Relaxed structures: InAs/Al0.375Ga0.625As0.1875Sb0.8125 on InP(001)

Each layer is strained to the substrate's lattice, and an alloy is one quasirandom cell.

Bulk Al0.375Ga0.625As0.1875Sb0.8125, strained in its (001) plane (6 Al, 3 As, 10 Ga and 13 Sb atoms), relaxed in r2SCAN+rVV10:
32
Lattice="8.3226 0 0 0 8.3226 0 0 0 12.3647" pbc="T T T"
Ga 0.024 4.17 0.733
Ga 4.137 4.153 0.754
Al 4.042 0.012 0.889
Al 0.113 8.319 0.87
Sb 6.253 0.029 2.336
Sb 2.066 4.148 2.339
Sb 6.258 4.134 2.321
As 2.063 0.019 2.37
Ga 2.078 6.323 3.79
Al 1.984 1.986 3.883
Al 6.241 6.255 3.881
Al 6.358 2.065 3.99
As 0.046 2.037 5.428
Sb 4.135 2.049 5.421
Sb 0.04 6.267 5.413
Sb 4.119 6.282 5.419
Ga 0.03 4.068 6.85
Ga 4.143 4.165 6.931
Ga 4.057 0.006 7.045
Ga 0.092 0.074 6.962
As 2.058 0.021 8.479
Sb 6.254 0.01 8.47
Sb 2.066 4.148 8.472
Sb 6.264 4.153 8.458
Ga 2.063 6.333 9.931
Ga 2.077 1.996 9.958
Ga 6.255 6.254 10.037
Al 6.24 2.071 10.069
Sb 0.043 2.045 11.593
Sb 4.113 2.043 11.592
Sb 0.034 6.281 11.576
Sb 4.124 6.278 11.576

A superlattice of the two layers (11 Al, 29 As, 13 Ga, 24 In and 19 Sb atoms), relaxed in r2SCAN:
96
Lattice="8.3226 0 0 0 8.3226 0 0 0 37.474" pbc="T T T"
In 8.32 0.076 0.747
In 0.031 4.077 0.719
In 4.128 4.154 0.825
In 4.166 0.012 0.851
As 6.27 4.143 2.323
As 2.052 0.021 2.371
As 6.273 0.019 2.374
As 2.049 4.139 2.383
In 2.054 6.246 3.934
In 6.27 6.228 3.917
In 2.076 2.076 3.978
In 6.245 2.096 3.957
As 4.166 2.084 5.535
As 8.317 2.084 5.547
As 4.166 6.24 5.485
As 8.318 6.24 5.537
In 0 4.164 7.12
In 4.161 4.176 7.098
In 4.163 8.31 7.095
In 8.32 8.322 7.117
As 2.086 4.166 8.687
As 6.236 4.166 8.686
As 2.086 8.32 8.687
As 6.236 8.32 8.686
In 2.082 2.084 10.268
In 6.239 2.082 10.263
In 2.081 6.241 10.273
In 6.24 6.244 10.267
As 4.164 2.086 11.846
As 8.318 2.086 11.848
As 4.164 6.24 11.847
As 8.318 6.24 11.847
In 4.16 0.002 13.419
In 4.179 4.163 13.432
In 8.304 4.166 13.437
In 0 8.321 13.424
As 2.084 4.17 14.986
As 6.237 4.168 15.049
As 2.084 8.318 14.998
As 6.237 8.32 14.998
In 2.079 2.092 16.553
In 6.241 2.057 16.599
In 2.096 6.234 16.578
In 6.227 6.269 16.617
As 0.021 2.069 18.167
As 4.138 2.063 18.171
As 0.019 6.261 18.171
As 4.142 6.256 18.227
Al 0.099 0.003 19.54
Ga 4.163 4.132 19.53
Ga 8.32 4.167 19.49
Al 4.057 0.026 19.58
As 2.058 0.03 21.047
Sb 6.259 0.035 21.043
Sb 2.061 4.143 21.07
Sb 6.262 4.131 21.104
Ga 2.079 6.344 22.49
Al 1.984 1.971 22.594
Al 6.241 6.278 22.61
Al 6.364 2.042 22.728
Sb 4.132 2.042 24.142
Sb 0.047 6.269 24.128
Sb 4.113 6.29 24.136
As 0.055 2.027 24.154
Ga 0.036 4.065 25.566
Ga 4.142 4.166 25.646
Ga 0.096 0.067 25.687
Ga 4.056 0.005 25.773
As 2.059 0.017 27.204
Sb 6.256 0.01 27.195
Sb 2.068 4.146 27.196
Sb 6.266 4.153 27.176
Ga 2.077 1.99 28.681
Ga 2.066 6.334 28.657
Al 6.241 2.073 28.793
Ga 6.256 6.252 28.762
Sb 0.045 2.038 30.319
Sb 4.112 2.035 30.316
Sb 0.038 6.286 30.301
Sb 4.124 6.278 30.303
Ga 4.123 4.149 31.837
Ga 0.04 4.17 31.812
Al 4.045 0.008 31.987
Al 0.107 8.317 31.972
Sb 6.249 0.026 33.447
Sb 2.066 4.145 33.442
Sb 6.259 4.131 33.371
As 2.063 0.019 33.47
Ga 2.083 6.327 34.9
Al 1.984 1.982 34.993
Al 6.231 6.22 34.958
Al 6.358 2.094 35.067
As 0.03 2.063 36.494
Sb 4.15 2.071 36.496
Sb 0.018 6.251 36.489
Sb 4.135 6.258 36.511
